Relaxed structures: P63/mmc Zr(0001) on P21/c As2S3(010)

11 cells of Zr(0001) on 2 of As2S3(010), with [14-50] along [100]; the film is strained by +1.3% and −3.3% in the plane and +0.6% along its normal. The learned potential PET-MAD placed the film on the substrate, for up to three pairs of terminations. DFT then relaxed up to 6 Å on each side of the interface, with the rest of the substrate held and the rest of the film rigid, and the same atoms of each slab alone.

The interface (As32S48Zr55), relaxed in r2SCAN+rVV10:
135
Lattice="8.5155 0 0 -0.0884 11.4716 0 0 0 43.2" pbc="T T F"
S 0.107 9.723 6.697
S 4.365 9.723 6.697
S 0.158 4.653 6.792
S 4.416 4.653 6.792
As 1.598 11.314 7.373
As 5.856 11.314 7.373
As 1.663 3.079 7.474
As 5.921 3.079 7.474
S 2.47 7.175 7.697
S 6.727 7.175 7.697
S 0.378 1.438 8.419
S 4.636 1.438 8.419
As 3.77 5.612 8.734
As 8.028 5.612 8.734
As 3.75 8.818 8.675
As 8.007 8.818 8.675
S 2.23 10.385 9.322
S 6.487 10.385 9.322
S 2.284 4.006 9.447
S 6.541 4.006 9.447
S 2.025 7.484 11.505
S 6.282 7.484 11.505
S 2.08 1.14 11.684
S 6.338 1.14 11.684
As 0.55 5.888 12.235
As 4.808 5.888 12.235
As 0.57 2.692 12.358
As 4.828 2.692 12.358
S 3.926 10.07 12.502
S 8.184 10.07 12.502
S 1.842 4.334 13.338
S 6.099 4.334 13.338
As 2.655 8.428 13.481
As 6.912 8.428 13.481
As 2.724 0.152 13.605
As 6.981 0.152 13.605
S 4.164 6.875 14.155
S 8.422 6.875 14.155
S 4.198 1.748 14.335
S 8.455 1.748 14.335
S -0.028 9.724 16.309
S 4.229 9.724 16.309
S 0.005 4.596 16.489
S 4.263 4.596 16.489
As 1.446 11.32 17.039
As 5.704 11.32 17.039
As 1.515 3.043 17.163
As 5.772 3.043 17.163
S 2.328 7.137 17.307
S 6.585 7.137 17.307
S 0.243 1.402 18.142
S 4.501 1.402 18.142
As 3.599 8.779 18.286
As 7.857 8.779 18.286
As 3.619 5.584 18.41
As 7.877 5.584 18.41
S 2.09 10.332 18.96
S 6.347 10.332 18.96
S 2.145 3.988 19.14
S 6.403 3.988 19.14
S 1.854 7.141 21.12
S 0.005 0.844 21.468
S 5.233 7.851 21.593
S 7.709 5.738 21.703
As 3.216 8.816 21.695
As 6.536 1.746 21.796
As 6.129 4.272 22.273
As 1.306 5.232 22.307
As 1.694 2.002 22.495
As 6.406 9.365 22.803
S 3.311 0.476 23.018
S 6.173 1.228 24.104
S 3.442 3.631 24.329
S 1.215 8.438 24.332
As 0.462 10.575 24.331
Zr 3.346 9.68 24.441
S 6.519 4.401 24.549
S 0.701 2.067 24.681
S 1.015 5.519 24.691
S 3.989 6.997 24.731
As 6.908 8.017 24.78
Zr 3.966 1.473 25.391
Zr 6.292 10.634 25.52
Zr 7.072 2.475 26.081
Zr 4.612 4.787 26.212
Zr 1.676 3.684 26.317
Zr 7.639 5.837 26.267
Zr 2.169 6.926 26.433
Zr 1.201 0.404 26.575
Zr 0.051 9.005 26.643
Zr 5.192 7.948 26.735
Zr 3.889 10.701 27.625
Zr 7.284 0.485 28.538
Zr 4.952 2.565 28.487
Zr 8.079 3.663 28.73
Zr 2.029 1.683 28.935
Zr 2.763 4.874 28.867
Zr 5.811 5.752 28.891
Zr 0.291 6.842 28.902
Zr 3.357 7.926 29.055
Zr 6.428 9.038 29.053
Zr 1.149 10.12 29.105
Zr 0.764 0.433 31.447
Zr 3.853 1.476 31.447
Zr 6.941 2.519 31.447
Zr 1.514 3.562 31.447
Zr 4.603 4.605 31.447
Zr 7.691 5.647 31.447
Zr 2.264 6.69 31.447
Zr 5.353 7.733 31.447
Zr 8.441 8.776 31.447
Zr 3.014 9.819 31.447
Zr 6.103 10.862 31.447
Zr 7.425 0.7 34.062
Zr 1.998 1.743 34.062
Zr 5.087 2.786 34.062
Zr 8.175 3.828 34.062
Zr 2.748 4.871 34.062
Zr 5.837 5.914 34.062
Zr 0.41 6.957 34.062
Zr 3.498 8 34.062
Zr 6.587 9.043 34.062
Zr 1.16 10.086 34.062
Zr 4.248 11.129 34.062
Zr 0.744 0.432 36.502
Zr 3.832 1.475 36.502
Zr 6.921 2.518 36.502
Zr 1.494 3.561 36.502
Zr 4.582 4.603 36.502
Zr 7.671 5.646 36.502
Zr 2.244 6.689 36.502
Zr 5.332 7.732 36.502
Zr 8.421 8.775 36.502
Zr 2.994 9.818 36.502
Zr 6.082 10.861 36.502

The strained slab of P63/mmc Zr(0001) alone (Zr55), relaxed in r2SCAN+rVV10:
55
Lattice="8.5155 0 0 -0.0884 11.4716 0 0 0 24" pbc="T T F"
Zr 0.659 0.45 6.928
Zr 3.747 1.499 6.931
Zr 6.834 2.533 6.928
Zr 1.407 3.572 6.925
Zr 4.502 4.618 6.924
Zr 7.59 5.662 6.928
Zr 2.158 6.71 6.93
Zr 5.247 7.755 6.93
Zr 8.332 8.787 6.927
Zr 2.909 9.832 6.925
Zr 6.003 10.874 6.925
Zr 7.319 0.669 9.356
Zr 1.893 1.713 9.36
Zr 4.984 2.758 9.361
Zr 8.071 3.797 9.357
Zr 2.644 4.839 9.352
Zr 5.731 5.884 9.355
Zr 0.304 6.927 9.359
Zr 3.394 7.972 9.36
Zr 6.483 9.014 9.361
Zr 1.055 10.054 9.355
Zr 4.144 11.098 9.353
Zr 0.711 0.466 12.006
Zr 3.8 1.509 12.006
Zr 6.888 2.552 12.006
Zr 1.461 3.595 12.006
Zr 4.55 4.638 12.006
Zr 7.638 5.681 12.006
Zr 2.211 6.724 12.006
Zr 5.3 7.766 12.006
Zr 8.388 8.809 12.006
Zr 2.961 9.852 12.006
Zr 6.05 10.895 12.006
Zr 7.372 0.733 14.622
Zr 1.945 1.776 14.622
Zr 5.034 2.819 14.622
Zr 8.122 3.861 14.622
Zr 2.695 4.904 14.622
Zr 5.784 5.947 14.622
Zr 0.357 6.99 14.622
Zr 3.445 8.033 14.622
Zr 6.534 9.076 14.622
Zr 1.107 10.119 14.622
Zr 4.195 11.162 14.622
Zr 0.69 0.465 17.061
Zr 3.779 1.508 17.061
Zr 6.867 2.551 17.061
Zr 1.44 3.594 17.061
Zr 4.529 4.636 17.061
Zr 7.617 5.679 17.061
Zr 2.191 6.722 17.061
Zr 5.279 7.765 17.061
Zr 8.367 8.808 17.061
Zr 2.941 9.851 17.061
Zr 6.029 10.894 17.061
